Relaxed crystal structures

Mg4ZnSe5 (P3m1), relaxed in r2SCAN+rVV10:
{"group": "P3m1", "cell": {"a": 4.156, "c": 33.853}, "sites": [["Mg", "1a", 0, 0, 0], ["Mg", "1a", 0, 0, 0.2028], ["Mg", "1a", 0, 0, 0.4058], ["Mg", "1a", 0, 0, 0.6088], ["Mg", "1a", 0, 0, 0.8044], ["Mg", "1b", "1/3", "2/3", 0.1014], ["Mg", "1b", "1/3", "2/3", 0.3043], ["Mg", "1b", "1/3", "2/3", 0.5072], ["Zn", "1b", "1/3", "2/3", 0.7062], ["Zn", "1b", "1/3", "2/3", 0.9018], ["Se", "1a", 0, 0, 0.127], ["Se", "1a", 0, 0, 0.3299], ["Se", "1a", 0, 0, 0.5328], ["Se", "1a", 0, 0, 0.7282], ["Se", "1a", 0, 0, 0.9238], ["Se", "1b", "1/3", "2/3", 0.0255], ["Se", "1b", "1/3", "2/3", 0.2284], ["Se", "1b", "1/3", "2/3", 0.4314], ["Se", "1b", "1/3", "2/3", 0.6338], ["Se", "1b", "1/3", "2/3", 0.8294]]}

Mg4CdS5 (P3m1), relaxed in r2SCAN+rVV10:
{"group": "P3m1", "cell": {"a": 4.042, "c": 32.531}, "sites": [["Mg", "1a", 0, 0, 0], ["Mg", "1a", 0, 0, 0.1967], ["Mg", "1a", 0, 0, 0.3937], ["Mg", "1a", 0, 0, 0.5908], ["Mg", "1a", 0, 0, 0.7955], ["Mg", "1b", "1/3", "2/3", 0.0983], ["Mg", "1b", "1/3", "2/3", 0.2952], ["Mg", "1b", "1/3", "2/3", 0.4922], ["Cd", "1b", "1/3", "2/3", 0.6918], ["Cd", "1b", "1/3", "2/3", 0.8963], ["S", "1a", 0, 0, 0.1215], ["S", "1a", 0, 0, 0.3185], ["S", "1a", 0, 0, 0.5155], ["S", "1a", 0, 0, 0.7202], ["S", "1a", 0, 0, 0.9247], ["S", "1b", "1/3", "2/3", 0.023], ["S", "1b", "1/3", "2/3", 0.22], ["S", "1b", "1/3", "2/3", 0.417], ["S", "1b", "1/3", "2/3", 0.6137], ["S", "1b", "1/3", "2/3", 0.8183]]}

Mg4HgSe5 (P3m1), relaxed in r2SCAN+rVV10:
{"group": "P3m1", "cell": {"a": 4.238, "c": 34.252}, "sites": [["Mg", "1a", 0, 0, 0], ["Mg", "1a", 0, 0, 0.1968], ["Mg", "1a", 0, 0, 0.3938], ["Mg", "1a", 0, 0, 0.591], ["Mg", "1a", 0, 0, 0.7957], ["Mg", "1b", "1/3", "2/3", 0.0982], ["Mg", "1b", "1/3", "2/3", 0.2953], ["Mg", "1b", "1/3", "2/3", 0.4924], ["Hg", "1b", "1/3", "2/3", 0.6912], ["Hg", "1b", "1/3", "2/3", 0.8955], ["Se", "1a", 0, 0, 0.1217], ["Se", "1a", 0, 0, 0.3187], ["Se", "1a", 0, 0, 0.5158], ["Se", "1a", 0, 0, 0.7204], ["Se", "1a", 0, 0, 0.9247], ["Se", "1b", "1/3", "2/3", 0.0231], ["Se", "1b", "1/3", "2/3", 0.2202], ["Se", "1b", "1/3", "2/3", 0.4173], ["Se", "1b", "1/3", "2/3", 0.6136], ["Se", "1b", "1/3", "2/3", 0.8179]]}
